Relaxed structures from a DFT study of C2H4 adsorbed on Si-terminated NiSi2(111)

They can include metastable forms and reference structures, such as a clean host or a free molecule. Learned potentials proposed many of the starting structures, and made any amorphous part.

A slab (C2H4Ni36Si72), relaxed in rev-vdW-DF2 with the first 54 atoms held:
114
Lattice="11.5344 0 0 -5.7672 9.9891 0 0 0 27.5" pbc="T T F"
Si 0 2.22 6
Si 3.845 2.22 6
Si 7.69 2.22 6
Si -1.922 5.55 6
Si 1.922 5.55 6
Si 5.767 5.55 6
Si -3.845 8.879 6
Si 0 8.879 6
Si 3.845 8.879 6
Ni 1.922 1.11 6.785
Ni 5.767 1.11 6.785
Ni 9.612 1.11 6.785
Ni 0 4.44 6.785
Ni 3.845 4.44 6.785
Ni 7.69 4.44 6.785
Ni -1.922 7.769 6.785
Ni 1.922 7.769 6.785
Ni 5.767 7.769 6.785
Si 0 0 7.57
Si 3.845 0 7.57
Si 7.69 0 7.57
Si -1.922 3.33 7.57
Si 1.922 3.33 7.57
Si 5.767 3.33 7.57
Si -3.845 6.659 7.57
Si 0 6.659 7.57
Si 3.845 6.659 7.57
Si 1.922 1.11 9.139
Si 5.767 1.11 9.139
Si 9.612 1.11 9.139
Si 0 4.44 9.139
Si 3.845 4.44 9.139
Si 7.69 4.44 9.139
Si -1.922 7.769 9.139
Si 1.922 7.769 9.139
Si 5.767 7.769 9.139
Ni 0 0 9.924
Ni 3.845 0 9.924
Ni 7.69 0 9.924
Ni -1.922 3.33 9.924
Ni 1.922 3.33 9.924
Ni 5.767 3.33 9.924
Ni -3.845 6.659 9.924
Ni 0 6.659 9.924
Ni 3.845 6.659 9.924
Si 0 2.22 10.709
Si 3.845 2.22 10.709
Si 7.69 2.22 10.709
Si -1.922 5.55 10.709
Si 1.922 5.55 10.709
Si 5.767 5.55 10.709
Si -3.845 8.879 10.709
Si 0 8.879 10.709
Si 3.845 8.879 10.709
Si -1.893 3.313 12.282
Si 1.95 3.3 12.275
Si 5.804 3.308 12.277
Si 0.032 6.641 12.269
Si -3.809 6.664 12.27
Si 3.884 6.651 12.275
Si -5.743 9.975 12.28
Si -1.905 9.955 12.269
Si 1.952 9.972 12.282
Ni 3.873 2.165 13.037
Ni 5.827 5.553 13.039
Ni 0.034 2.202 13.066
Ni 7.722 2.201 13.065
Ni -1.889 5.546 13.052
Ni 1.953 5.531 13.053
Ni 0.023 8.85 13.054
Ni -3.832 8.874 13.105
Ni 3.877 8.858 13.066
Si 3.897 4.408 13.706
Si 5.802 1.075 13.85
Si 0.028 4.422 13.834
Si 1.953 7.752 13.84
Si 1.95 1.106 13.913
Si 9.651 1.088 13.868
Si 7.736 4.427 13.851
Si 5.787 7.75 13.908
Si -1.903 7.759 13.866
Si 3.907 2.144 15.437
Si -1.86 5.54 15.434
Si 2.016 5.493 15.429
Si 5.859 5.537 15.44
Si 0.044 8.826 15.436
Si 0.046 2.201 15.481
Si 7.74 2.192 15.452
Si -3.846 8.884 15.499
Si 3.884 8.852 15.479
Ni 4.004 4.345 15.909
Ni 0.062 4.427 16.119
Ni 1.968 7.717 16.131
Ni 5.834 1.036 16.158
Ni 1.96 1.143 16.247
Ni 9.654 1.086 16.171
Ni 7.781 4.421 16.158
Ni 5.763 7.729 16.239
Ni -1.911 7.764 16.174
Si -1.843 3.318 16.887
Si 5.828 3.291 16.856
Si -3.823 6.628 16.897
Si 0.036 6.639 16.877
Si 1.976 9.926 16.889
Si -5.733 9.972 16.947
Si -1.883 9.988 16.898
Si 2.092 3.478 16.98
Si 3.81 6.455 16.966
C 2.466 4.362 18.69
C 3.414 5.613 18.68
H 1.482 4.643 19.097
H 4.405 5.327 19.072
H 2.884 3.596 19.364
H 3.008 6.383 19.358

A slab (C2H4Ni36Si72), relaxed in rev-vdW-DF2 with the first 54 atoms held:
114
Lattice="11.5344 0 0 -5.7672 9.9891 0 0 0 27.5" pbc="T T F"
Si 0 2.22 6
Si 3.845 2.22 6
Si 7.69 2.22 6
Si -1.922 5.55 6
Si 1.922 5.55 6
Si 5.767 5.55 6
Si -3.845 8.879 6
Si 0 8.879 6
Si 3.845 8.879 6
Ni 1.922 1.11 6.785
Ni 5.767 1.11 6.785
Ni 9.612 1.11 6.785
Ni 0 4.44 6.785
Ni 3.845 4.44 6.785
Ni 7.69 4.44 6.785
Ni -1.922 7.769 6.785
Ni 1.922 7.769 6.785
Ni 5.767 7.769 6.785
Si 0 0 7.57
Si 3.845 0 7.57
Si 7.69 0 7.57
Si -1.922 3.33 7.57
Si 1.922 3.33 7.57
Si 5.767 3.33 7.57
Si -3.845 6.659 7.57
Si 0 6.659 7.57
Si 3.845 6.659 7.57
Si 1.922 1.11 9.139
Si 5.767 1.11 9.139
Si 9.612 1.11 9.139
Si 0 4.44 9.139
Si 3.845 4.44 9.139
Si 7.69 4.44 9.139
Si -1.922 7.769 9.139
Si 1.922 7.769 9.139
Si 5.767 7.769 9.139
Ni 0 0 9.924
Ni 3.845 0 9.924
Ni 7.69 0 9.924
Ni -1.922 3.33 9.924
Ni 1.922 3.33 9.924
Ni 5.767 3.33 9.924
Ni -3.845 6.659 9.924
Ni 0 6.659 9.924
Ni 3.845 6.659 9.924
Si 0 2.22 10.709
Si 3.845 2.22 10.709
Si 7.69 2.22 10.709
Si -1.922 5.55 10.709
Si 1.922 5.55 10.709
Si 5.767 5.55 10.709
Si -3.845 8.879 10.709
Si 0 8.879 10.709
Si 3.845 8.879 10.709
Si -1.888 3.31 12.272
Si 1.957 3.309 12.272
Si 5.802 3.309 12.271
Si -3.81 6.638 12.271
Si 0.035 6.639 12.272
Si 3.879 6.639 12.272
Si -5.732 9.969 12.271
Si -1.889 9.968 12.271
Si 1.957 9.97 12.271
Ni 0.037 2.197 13.064
Ni 3.882 2.197 13.063
Ni 7.727 2.199 13.066
Ni -1.885 5.528 13.065
Ni 1.959 5.527 13.065
Ni 5.804 5.528 13.063
Ni -3.808 8.856 13.066
Ni 0.036 8.858 13.062
Ni 3.883 8.858 13.062
Si 3.885 4.415 13.849
Si 1.962 7.747 13.847
Si 1.962 1.085 13.851
Si 5.807 1.086 13.851
Si 9.652 1.086 13.852
Si 0.039 4.416 13.851
Si 7.729 4.418 13.852
Si -1.882 7.746 13.853
Si 5.805 7.745 13.853
Si 0.056 2.187 15.443
Si 3.901 2.186 15.442
Si 7.745 2.187 15.447
Si -1.866 5.517 15.445
Si 1.978 5.517 15.447
Si 5.824 5.516 15.443
Si -3.79 8.844 15.445
Si 0.055 8.848 15.441
Si 3.901 8.848 15.44
Ni 1.978 7.74 16.148
Ni 1.978 1.074 16.157
Ni 5.823 1.077 16.159
Ni 9.668 1.078 16.159
Ni 0.057 4.407 16.158
Ni 3.902 4.406 16.154
Ni 7.746 4.407 16.159
Ni -1.866 7.736 16.16
Ni 5.821 7.735 16.161
Si -1.866 3.298 16.885
Si 1.98 3.294 16.881
Si 5.822 3.297 16.885
Si -3.789 6.626 16.885
Si 0.061 6.629 16.885
Si 3.895 6.627 16.883
Si -5.712 9.955 16.883
Si -1.866 9.956 16.883
Si 1.978 9.955 16.884
H 3.379 4.732 19.833
H 0.894 4.664 19.85
C 1.446 5.595 19.994
C 2.78 5.632 19.985
H 3.329 6.563 20.144
H 0.848 6.495 20.157
